Relaxed structures from a DFT study of B on C's site next to N on C's site in SiC (P63mc)

They can include metastable forms and reference structures, such as a clean host or a free molecule. Learned potentials proposed many of the starting structures, and made any amorphous part.

A periodic cell (BC198NSi200, charge +1, net moment 1 μB), relaxed in HSE06:
400
Lattice="15.3642 0 0 -7.6821 13.3058 0 0 0 20.1129" pbc="T T T"
Si 0 0 -0.001
Si 3.072 0.001 0
Si 6.146 0 -0.001
Si 9.219 0 0
Si 12.292 -0.001 -0.001
Si -1.536 2.661 0
Si 1.535 2.661 0.001
Si 4.608 2.662 0
Si 7.682 2.661 0
Si 10.756 2.661 0
Si -3.072 5.323 0
Si -0.001 5.323 -0.001
Si 3.071 5.324 0.002
Si 6.145 5.323 0
Si 9.219 5.322 -0.001
Si -4.61 7.984 -0.001
Si -1.537 7.984 -0.001
Si 1.536 7.984 -0.001
Si 4.609 7.984 0.001
Si 7.681 7.984 0
Si -6.146 10.645 -0.001
Si -3.073 10.645 -0.001
Si 0 10.644 0
Si 3.073 10.644 0
Si 6.146 10.645 -0.001
C 0 0 1.886
C 3.072 0.001 1.886
C 6.145 0 1.886
C 9.219 0 1.886
C 12.292 -0.001 1.885
C -1.536 2.661 1.886
C 1.536 2.661 1.888
C 4.609 2.662 1.887
C 7.682 2.662 1.886
C 10.755 2.661 1.886
C -3.073 5.323 1.885
C -0.001 5.323 1.886
C 3.072 5.323 1.888
C 6.145 5.323 1.887
C 9.218 5.323 1.886
C -4.609 7.984 1.885
C -1.537 7.984 1.885
C 1.536 7.984 1.886
C 4.609 7.984 1.888
C 7.681 7.984 1.886
C -6.146 10.645 1.886
C -3.073 10.645 1.885
C 0 10.644 1.885
C 3.073 10.644 1.886
C 6.146 10.645 1.886
Si 0 1.774 2.513
Si 3.073 1.774 2.513
Si 6.145 1.774 2.511
Si 9.218 1.775 2.512
Si 12.293 1.773 2.511
Si -1.537 4.435 2.513
Si 1.535 4.436 2.513
Si 4.608 4.436 2.512
Si 7.682 4.436 2.511
Si 10.756 4.436 2.511
Si -3.073 7.097 2.512
Si -0.001 7.097 2.513
Si 3.072 7.098 2.513
Si 6.145 7.097 2.513
Si 9.219 7.098 2.511
Si -4.61 9.758 2.513
Si -1.537 9.758 2.512
Si 1.536 9.758 2.513
Si 4.61 9.758 2.513
Si 7.682 9.758 2.513
Si -6.146 12.419 2.513
Si -3.074 12.418 2.511
Si 0 12.418 2.511
Si 3.074 12.418 2.511
Si 6.146 12.419 2.513
C 0.001 1.774 4.407
C 3.074 1.775 4.41
C 6.145 1.774 4.406
C 9.216 1.776 4.408
C 12.293 1.773 4.403
C -1.537 4.435 4.405
C 1.535 4.436 4.406
C 4.608 4.436 4.408
C 7.681 4.436 4.406
C 10.755 4.436 4.403
C -3.073 7.097 4.405
C -0.001 7.097 4.405
C 3.072 7.097 4.406
C 6.145 7.095 4.41
C 9.219 7.099 4.403
C -4.609 9.758 4.406
C -1.537 9.758 4.405
C 1.537 9.758 4.405
C 4.61 9.757 4.407
C 7.682 9.757 4.407
C -6.145 12.419 4.407
C -3.075 12.418 4.403
C 0 12.418 4.403
C 3.075 12.418 4.403
C 6.147 12.418 4.406
Si 0 0 5.026
Si 12.293 -0.001 5.024
Si -1.536 2.661 5.024
Si 1.535 2.662 5.025
Si 4.61 2.662 5.02
Si 7.679 2.663 5.019
Si 10.759 2.66 5.018
Si -3.072 5.323 5.024
Si -0.002 5.324 5.025
Si 3.069 5.325 5.022
Si 6.145 5.322 5.02
Si 9.221 5.326 5.017
Si -4.608 7.984 5.024
Si -1.537 7.984 5.025
Si 1.535 7.985 5.025
Si 4.608 7.985 5.025
Si 7.683 7.984 5.024
Si -6.145 10.644 5.025
Si -3.073 10.644 5.024
Si 0 10.644 5.024
Si 3.073 10.645 5.024
Si 6.146 10.645 5.026
Si -4.609 13.304 5.024
Si -1.538 13.302 5.017
Si 1.539 13.303 5.018
C 0.001 0 6.914
C 3.074 0.001 6.914
C 12.293 -0.001 6.912
C -1.535 2.661 6.912
C 1.537 2.662 6.913
C 4.612 2.664 6.925
C 7.676 2.665 6.925
C 10.759 2.659 6.903
C -3.073 5.323 6.911
C -0.001 5.323 6.912
C 3.07 5.324 6.911
C 6.144 5.319 6.925
C 9.22 5.327 6.902
C -4.609 7.984 6.912
C -1.537 7.984 6.913
C 1.535 7.984 6.912
C 4.609 7.983 6.913
C 7.682 7.982 6.914
C -6.145 10.644 6.914
C -3.073 10.645 6.912
C 0 10.645 6.911
C 3.074 10.644 6.912
C 6.147 10.644 6.914
C -1.54 13.303 6.902
C 1.541 13.303 6.903
Si 1.536 0.887 7.54
Si 4.612 0.882 7.533
Si 7.684 0.871 7.516
Si 10.757 0.886 7.536
Si 13.829 0.887 7.54
Si 12.294 3.549 7.538
Si -0.001 3.55 7.539
Si 3.066 3.554 7.535
Si 6.139 3.552 7.504
Si 9.233 3.555 7.516
Si -1.538 6.211 7.54
Si 1.531 6.212 7.539
Si 4.601 6.213 7.535
Si 7.688 6.21 7.533
Si 10.757 6.211 7.538
Si -3.073 8.871 7.54
Si -0.002 8.871 7.54
Si 3.071 8.871 7.539
Si 6.145 8.871 7.54
Si 9.22 8.87 7.54
Si -4.608 11.531 7.54
Si -1.536 11.529 7.538
Si 1.537 11.53 7.538
Si 4.61 11.531 7.54
Si 7.683 11.532 7.541
C 1.541 0.89 9.433
C 4.626 0.905 9.429
C 7.675 0.881 9.394
C 10.755 0.887 9.43
C 13.83 0.887 9.433
C 12.29 3.548 9.43
C 0.005 3.551 9.431
C 3.089 3.555 9.429
N 6.128 3.559 9.391
C 9.22 3.558 9.394
C -1.539 6.21 9.433
C 1.534 6.211 9.432
C 4.611 6.192 9.429
C 7.675 6.186 9.429
C 10.751 6.208 9.433
C -3.075 8.872 9.433
C -0.002 8.873 9.433
C 3.073 8.865 9.431
C 6.145 8.866 9.433
C 9.216 8.865 9.433
C -4.606 11.537 9.433
C -1.537 11.536 9.433
C 1.536 11.533 9.43
C 4.61 11.53 9.433
C 7.683 11.531 9.434
Si 7.704 2.649 9.994
Si 0.001 0 10.055
Si 3.074 0.005 10.055
Si 6.153 0.001 10.053
Si 9.223 0 10.055
Si -1.534 2.66 10.055
Si 1.536 2.661 10.055
Si 4.594 2.657 10.053
Si 10.757 2.657 10.055
Si -0.004 5.324 10.056
Si 3.063 5.328 10.06
Si 6.142 5.338 10.053
Si 9.221 5.315 10.053
Si 12.29 5.321 10.056
Si -4.61 7.983 10.053
Si -1.538 7.985 10.056
Si 1.533 7.986 10.056
Si 4.609 7.984 10.055
Si 7.679 7.981 10.055
Si -6.146 10.645 10.054
Si -3.072 10.646 10.053
Si 0.001 10.647 10.056
Si 3.075 10.643 10.055
Si 6.147 10.644 10.055
Si 4.612 13.304 10.056
C 0.004 0 11.941
C 3.076 0.006 11.94
C 6.154 0.008 11.939
B 7.702 2.649 11.901
C -1.525 2.662 11.94
C 1.531 2.666 11.939
C 4.592 2.68 11.926
C 10.792 2.657 11.939
C -0.005 5.326 11.941
C 3.061 5.329 11.942
C 6.12 5.328 11.926
C 9.216 5.311 11.939
C 12.287 5.321 11.942
C -1.54 7.985 11.942
C 1.531 7.987 11.941
C 4.602 7.985 11.939
C 7.679 7.978 11.94
C 10.755 7.98 11.94
C -6.144 10.644 11.94
C -3.07 10.647 11.94
C -0.001 10.649 11.942
C 3.078 10.635 11.94
C 6.148 10.641 11.941
C 1.559 13.276 11.939
C 4.618 13.301 11.941
Si 9.27 1.745 12.584
Si 0.001 1.773 12.572
Si 3.054 1.778 12.57
Si 6.08 1.78 12.618
Si 12.311 1.769 12.571
Si -1.538 4.434 12.572
Si 1.526 4.44 12.574
Si 4.586 4.449 12.579
Si 10.758 4.423 12.577
Si 7.644 4.489 12.618
Si -3.072 7.094 12.573
Si -0.004 7.099 12.572
Si 3.064 7.103 12.574
Si 6.133 7.111 12.57
Si 9.215 7.1 12.578
Si -4.612 9.759 12.575
Si -1.534 9.758 12.573
Si 1.536 9.76 12.572
Si 4.611 9.758 12.572
Si 7.682 9.758 12.572
Si -6.146 12.418 12.572
Si -3.078 12.42 12.578
Si 0.012 12.423 12.577
Si 3.087 12.404 12.571
Si 6.151 12.416 12.571
C 0.002 1.774 14.462
C 3.072 1.779 14.459
C 6.126 1.774 14.487
C 9.234 1.765 14.481
C 12.297 1.772 14.463
C -1.538 4.435 14.463
C 1.533 4.437 14.463
C 4.604 4.438 14.466
C 10.752 4.432 14.466
C 7.673 4.453 14.487
C -3.074 7.096 14.463
C -0.002 7.098 14.463
C 3.07 7.099 14.463
C 6.142 7.095 14.459
C 9.218 7.096 14.463
C -4.609 9.758 14.463
C -1.536 9.759 14.463
C 1.536 9.759 14.463
C 4.61 9.756 14.462
C 7.683 9.756 14.461
C -6.143 12.419 14.461
C -3.073 12.42 14.463
C 0.002 12.423 14.466
C 3.077 12.415 14.463
C 6.149 12.417 14.462
Si 0.001 0 15.085
Si 3.073 0.002 15.086
Si -1.535 2.661 15.087
Si 1.533 2.664 15.087
Si 4.599 2.667 15.102
Si 7.69 2.657 15.082
Si 10.762 2.656 15.094
Si -3.074 5.321 15.087
Si -0.004 5.324 15.086
Si 3.066 5.327 15.089
Si 6.135 5.328 15.102
Si 9.224 5.324 15.096
Si -4.607 7.983 15.087
Si -1.537 7.984 15.086
Si 1.533 7.986 15.086
Si 4.605 7.985 15.087
Si 7.681 7.983 15.086
Si -6.145 10.644 15.086
Si -3.071 10.643 15.087
Si 0.001 10.646 15.087
Si 3.074 10.644 15.087
Si 6.146 10.644 15.085
Si -1.536 13.301 15.096
Si 1.544 13.302 15.094
Si 4.613 13.304 15.086
C 0.001 0 16.97
C 3.073 0.002 16.97
C 6.146 -0.001 16.976
C 12.293 -0.001 16.971
C -1.535 2.661 16.971
C 1.536 2.662 16.971
C 4.605 2.665 16.98
C 7.682 2.661 16.969
C 10.759 2.661 16.977
C -3.073 5.322 16.971
C -0.001 5.323 16.971
C 3.07 5.324 16.973
C 6.14 5.325 16.98
C 9.219 5.323 16.976
C -4.61 7.983 16.97
C -1.537 7.984 16.971
C 1.535 7.984 16.971
C 4.608 7.983 16.971
C 7.681 7.983 16.97
C -6.146 10.645 16.97
C -3.073 10.646 16.97
C 0 10.645 16.971
C 3.073 10.644 16.971
C 6.146 10.644 16.97
C 1.538 13.302 16.977
Si 1.536 0.888 17.6
Si 4.608 0.888 17.603
Si 7.684 0.886 17.602
Si 10.757 0.886 17.602
Si 13.828 0.887 17.6
Si -0.001 3.549 17.601
Si 6.146 3.548 17.603
Si 9.22 3.547 17.602
Si 12.293 3.549 17.603
Si 3.069 3.551 17.606
Si -1.537 6.21 17.6
Si 1.533 6.211 17.601
Si 4.605 6.212 17.606
Si 7.681 6.21 17.603
Si 10.756 6.21 17.603
Si -3.073 8.871 17.6
Si -0.001 8.871 17.6
Si 3.072 8.871 17.601
Si 6.145 8.871 17.6
Si 9.218 8.871 17.6
Si -4.61 11.532 17.6
Si -1.536 11.53 17.603
Si 1.537 11.53 17.603
Si 4.61 11.531 17.6
Si 7.682 11.532 17.6
C 1.536 0.888 19.491
C 4.609 0.888 19.493
C 7.682 0.887 19.492
C 10.756 0.887 19.493
C 13.828 0.887 19.491
C 0 3.549 19.492
C 3.071 3.55 19.495
C 6.146 3.548 19.493
C 9.218 3.548 19.492
C 12.292 3.549 19.493
C -1.537 6.21 19.491
C 1.535 6.21 19.492
C 4.607 6.21 19.495
C 7.681 6.21 19.493
C 10.755 6.21 19.493
C -3.073 8.871 19.491
C -0.001 8.871 19.491
C 3.073 8.87 19.492
C 6.145 8.87 19.491
C 9.218 8.871 19.491
C -4.61 11.533 19.491
C -1.537 11.532 19.493
C 1.536 11.531 19.493
C 4.609 11.531 19.491
C 7.682 11.532 19.491

A periodic cell (BC198NSi200), relaxed in HSE06:
400
Lattice="15.3642 0 0 -7.6821 13.3058 0 0 0 20.1129" pbc="T T T"
Si 6.144 0 -0.001
Si 9.218 0 -0.002
Si 12.293 0.001 -0.001
Si -1.537 2.662 -0.002
Si 1.536 2.659 -0.001
Si 4.609 2.661 -0.001
Si 7.682 2.661 -0.002
Si 10.755 2.662 -0.002
Si -3.073 5.322 -0.002
Si -0.001 5.322 -0.001
Si 3.072 5.322 -0.002
Si 6.145 5.322 -0.001
Si 9.22 5.324 -0.001
Si -1.539 7.985 -0.001
Si 1.535 7.984 -0.002
Si 7.686 7.989 0.001
Si 10.752 7.985 0
Si -3.077 10.647 0.003
Si -0.001 10.645 -0.001
Si 3.071 10.645 -0.001
Si 6.152 10.646 0.001
Si -4.61 13.302 0.003
Si 7.681 13.304 0
C -0.014 0.03 1.887
C 3.086 0.029 1.889
C 6.147 0.001 1.887
C 9.219 0.001 1.886
C 12.291 0 1.888
C -1.541 2.67 1.885
C 1.536 2.666 1.887
C 4.613 2.67 1.886
C 7.683 2.662 1.886
C 10.755 2.662 1.886
C -3.068 5.315 1.885
C 0 5.323 1.886
C 3.072 5.323 1.886
C 6.141 5.317 1.887
C 9.218 5.323 1.888
C -4.59 7.957 1.887
C -1.533 7.981 1.887
C 1.536 7.983 1.886
C 4.603 7.981 1.886
C 7.662 7.965 1.907
B -6.146 10.645 1.914
C -3.041 10.642 1.889
C 0.009 10.644 1.886
C 3.066 10.644 1.887
C 6.119 10.638 1.907
Si -0.007 1.785 2.511
Si 3.079 1.783 2.511
Si 6.145 1.775 2.512
Si 9.219 1.775 2.512
Si 12.293 1.776 2.511
Si -1.537 4.436 2.513
Si 1.535 4.436 2.513
Si 4.608 4.435 2.512
Si 7.682 4.436 2.512
Si 10.757 4.436 2.511
Si -3.067 7.086 2.511
Si 0 7.096 2.513
Si 3.068 7.094 2.512
Si 6.135 7.085 2.508
Si 9.225 7.102 2.508
Si -4.581 9.741 2.517
Si 7.664 9.748 2.491
Si -1.526 9.759 2.511
Si 1.535 9.757 2.512
Si 4.594 9.755 2.508
Si -3.077 12.417 2.511
Si 0 12.419 2.512
Si 3.072 12.419 2.512
Si 6.153 12.422 2.508
Si -6.147 12.452 2.517
C -0.002 1.778 4.407
C 3.072 1.776 4.407
C 6.145 1.775 4.406
C 9.219 1.775 4.406
C 12.295 1.771 4.406
C -1.537 4.436 4.407
C 1.536 4.437 4.407
C 4.61 4.441 4.407
C 7.682 4.44 4.406
C 10.753 4.441 4.406
C -3.071 7.093 4.407
C 0.001 7.096 4.407
C 3.072 7.097 4.406
C 6.147 7.112 4.406
C 9.212 7.12 4.407
C -4.608 9.743 4.428
N 7.658 9.744 4.439
C -1.536 9.756 4.407
C 1.541 9.757 4.407
C 4.624 9.752 4.406
C -6.158 12.428 4.428
C -3.077 12.417 4.409
C 0 12.419 4.406
C 3.076 12.417 4.406
C 6.163 12.402 4.407
Si 0.003 0.011 5.038
Si 3.072 0.002 5.033
Si 6.143 -0.001 5.026
Si 9.218 0 5.026
Si -1.536 2.663 5.029
Si 1.536 2.663 5.027
Si 4.609 2.662 5.028
Si 7.682 2.661 5.026
Si 10.755 2.662 5.026
Si -3.071 5.322 5.029
Si 0 5.323 5.027
Si 3.071 5.322 5.028
Si 6.147 5.323 5.029
Si 9.216 5.327 5.027
Si -4.598 7.981 5.038
Si -1.536 7.983 5.027
Si 1.535 7.983 5.028
Si 4.602 7.98 5.032
Si 7.677 7.969 5.035
Si -3.072 10.644 5.033
Si 0 10.645 5.028
Si 3.074 10.646 5.029
Si 6.13 10.649 5.035
Si -6.129 10.655 5.006
Si 4.612 13.302 5.027
C -0.004 0.004 6.921
C 3.074 0.002 6.918
C 6.146 0.001 6.913
C 9.219 0 6.913
C 12.293 -0.001 6.912
C -1.537 2.662 6.915
C 1.536 2.662 6.914
C 4.61 2.662 6.914
C 7.682 2.662 6.913
C 10.755 2.662 6.913
C -3.073 5.322 6.915
C 0 5.323 6.914
C 3.072 5.323 6.914
C 6.146 5.325 6.913
C 9.218 5.325 6.912
C -4.608 7.979 6.921
C -1.536 7.983 6.914
C 1.536 7.983 6.914
C 4.608 7.983 6.915
C 7.681 7.994 6.904
C -3.071 10.645 6.918
C 0.001 10.645 6.914
C 3.075 10.644 6.913
C 6.154 10.639 6.904
C 9.206 10.638 6.891
Si 1.537 0.89 7.545
Si 4.611 0.888 7.545
Si 7.682 0.888 7.542
Si 10.754 0.888 7.541
Si 13.826 0.89 7.547
Si 0 3.549 7.544
Si 3.073 3.548 7.543
Si 6.146 3.548 7.543
Si 9.218 3.548 7.542
Si 12.291 3.549 7.544
Si -1.536 6.209 7.544
Si 1.535 6.209 7.544
Si 4.607 6.208 7.545
Si 7.682 6.208 7.54
Si 10.757 6.207 7.547
Si -3.071 8.87 7.545
Si -0.001 8.871 7.543
Si 3.07 8.87 7.544
Si 6.141 8.868 7.547
Si 9.224 8.87 7.542
Si -4.61 11.532 7.535
Si -1.535 11.534 7.545
Si 1.536 11.533 7.543
Si 4.608 11.533 7.54
Si 7.684 11.537 7.542
C 1.536 0.888 9.435
C 4.61 0.888 9.435
C 7.683 0.888 9.434
C 10.755 0.887 9.433
C 13.827 0.888 9.436
C 0 3.549 9.435
C 3.073 3.549 9.435
C 6.146 3.549 9.433
C 9.218 3.549 9.433
C 12.291 3.548 9.435
C -1.537 6.209 9.435
C 1.536 6.21 9.435
C 4.609 6.21 9.434
C 7.682 6.213 9.43
C 10.755 6.208 9.436
C -3.072 8.87 9.435
C 0 8.871 9.435
C 3.073 8.871 9.434
C 6.145 8.871 9.433
C 9.218 8.871 9.431
C -4.614 11.53 9.427
C -1.536 11.533 9.435
C 1.537 11.532 9.433
C 4.612 11.531 9.43
C 7.682 11.531 9.431
Si 0 0.002 10.056
Si 3.072 0 10.054
Si 6.146 0.001 10.057
Si 9.219 0.001 10.056
Si 12.291 0.001 10.056
Si -1.537 2.662 10.057
Si 1.536 2.662 10.057
Si 4.609 2.662 10.056
Si 7.682 2.662 10.056
Si 10.755 2.662 10.056
Si -3.072 5.322 10.057
Si 0 5.323 10.057
Si 3.072 5.322 10.057
Si 6.145 5.323 10.055
Si 9.219 5.322 10.056
Si -4.608 7.983 10.056
Si -1.536 7.983 10.057
Si 1.535 7.983 10.057
Si 4.608 7.983 10.057
Si 7.682 7.984 10.056
Si -6.146 10.645 10.056
Si -3.073 10.645 10.054
Si 0 10.645 10.056
Si 3.073 10.645 10.055
Si 6.146 10.645 10.056
C 0 0 11.94
C 3.073 0 11.939
C 6.146 0.001 11.942
C 9.218 0 11.941
C 12.291 0 11.94
C -1.537 2.662 11.942
C 1.536 2.662 11.941
C 4.61 2.662 11.941
C 7.682 2.662 11.941
C 10.754 2.661 11.941
C -3.073 5.322 11.942
C 0 5.323 11.942
C 3.073 5.323 11.942
C 6.146 5.323 11.94
C 9.217 5.323 11.94
C -4.61 7.984 11.94
C -1.536 7.984 11.941
C 1.536 7.984 11.942
C 4.609 7.984 11.94
C 7.682 7.984 11.94
C -6.146 10.645 11.939
C -3.074 10.646 11.939
C 0 10.645 11.941
C 3.073 10.645 11.94
C 6.145 10.645 11.94
Si 0 1.775 12.57
Si 3.073 1.775 12.57
Si 6.146 1.775 12.571
Si 9.218 1.774 12.571
Si 12.291 1.774 12.571
Si -1.537 4.436 12.572
Si 1.536 4.436 12.572
Si 4.609 4.436 12.571
Si 7.682 4.435 12.571
Si 10.754 4.436 12.571
Si -3.073 7.097 12.57
Si 0 7.097 12.572
Si 3.072 7.097 12.571
Si 6.145 7.096 12.57
Si 9.218 7.097 12.57
Si -4.609 9.758 12.57
Si -1.537 9.758 12.57
Si 1.536 9.758 12.571
Si 4.609 9.758 12.57
Si 7.682 9.758 12.57
Si -6.146 12.419 12.57
Si -3.073 12.419 12.57
Si 0 12.419 12.571
Si 3.072 12.419 12.571
Si 6.145 12.419 12.57
C 0 1.776 14.46
C 3.073 1.775 14.46
C 6.146 1.775 14.462
C 9.218 1.774 14.462
C 12.291 1.774 14.462
C -1.537 4.436 14.462
C 1.536 4.436 14.462
C 4.609 4.436 14.462
C 7.682 4.436 14.462
C 10.754 4.436 14.462
C -3.072 7.096 14.46
C 0 7.097 14.462
C 3.073 7.097 14.462
C 6.144 7.096 14.46
C 9.218 7.097 14.46
C -4.609 9.758 14.459
C -1.536 9.758 14.46
C 1.537 9.758 14.462
C 4.608 9.757 14.46
C 7.681 9.758 14.459
C -6.146 12.419 14.459
C -3.073 12.419 14.46
C 0 12.419 14.462
C 3.072 12.419 14.462
C 6.145 12.419 14.46
Si 0 0.002 15.081
Si 3.072 0.001 15.082
Si 6.145 0 15.084
Si 9.218 0 15.084
Si 12.291 0 15.085
Si -1.536 2.662 15.084
Si 1.536 2.661 15.084
Si 4.609 2.661 15.084
Si 7.682 2.661 15.085
Si 10.755 2.661 15.084
Si -3.073 5.323 15.084
Si 0 5.323 15.084
Si 3.073 5.323 15.084
Si 6.145 5.323 15.085
Si 9.218 5.323 15.085
Si -4.608 7.984 15.081
Si -1.537 7.984 15.084
Si 1.536 7.984 15.084
Si 4.609 7.984 15.084
Si 7.68 7.983 15.082
Si -6.146 10.645 15.083
Si -3.073 10.644 15.082
Si 0 10.645 15.084
Si 3.073 10.645 15.084
Si 6.144 10.644 15.082
C -0.001 0.003 16.963
C 3.073 0.003 16.964
C 6.145 0 16.969
C 9.218 0 16.97
C 12.291 -0.001 16.97
C -1.537 2.662 16.969
C 1.536 2.662 16.969
C 4.609 2.662 16.969
C 7.682 2.662 16.97
C 10.754 2.661 16.97
C -3.073 5.322 16.969
C 0 5.323 16.97
C 3.073 5.323 16.97
C 6.146 5.323 16.971
C 9.217 5.323 16.97
C -4.607 7.982 16.963
C -1.537 7.984 16.969
C 1.536 7.984 16.97
C 4.609 7.984 16.971
C 7.679 7.982 16.964
C -6.147 10.645 16.966
C -3.071 10.644 16.964
C 0 10.645 16.969
C 3.073 10.645 16.971
C 6.143 10.643 16.964
Si 1.536 0.886 17.599
Si 4.608 0.887 17.599
Si 7.681 0.887 17.599
Si 10.755 0.887 17.599
Si 13.829 0.887 17.598
Si 0 3.548 17.599
Si 3.072 3.548 17.599
Si 6.145 3.548 17.599
Si 9.218 3.549 17.599
Si 12.291 3.549 17.598
Si -1.537 6.21 17.599
Si 1.536 6.21 17.599
Si 4.609 6.21 17.599
Si 7.681 6.212 17.601
Si 10.755 6.211 17.598
Si -3.075 8.872 17.599
Si -0.001 8.871 17.599
Si 3.072 8.871 17.599
Si 6.147 8.872 17.598
Si 9.218 8.866 17.592
Si -4.607 11.534 17.595
Si -1.538 11.531 17.599
Si 1.536 11.532 17.599
Si 4.611 11.531 17.6
Si 7.677 11.535 17.592
C 1.536 0.887 19.491
C 4.609 0.889 19.49
C 7.682 0.888 19.491
C 10.755 0.887 19.492
C 13.827 0.89 19.489
C 0 3.549 19.49
C 3.072 3.549 19.491
C 6.146 3.549 19.491
C 9.218 3.549 19.492
C 12.291 3.548 19.489
C -1.536 6.21 19.491
C 1.536 6.21 19.491
C 4.608 6.209 19.491
C 7.68 6.211 19.496
C 10.756 6.208 19.489
C -3.074 8.871 19.491
C 0 8.871 19.491
C 3.072 8.871 19.491
C 6.146 8.871 19.494
C 9.218 8.857 19.469
C -4.602 11.536 19.474
C -1.535 11.532 19.49
C 1.537 11.532 19.491
C 4.609 11.53 19.496
C 7.669 11.539 19.469
Si 4.609 7.984 20.11
Si 9.213 10.642 20.1
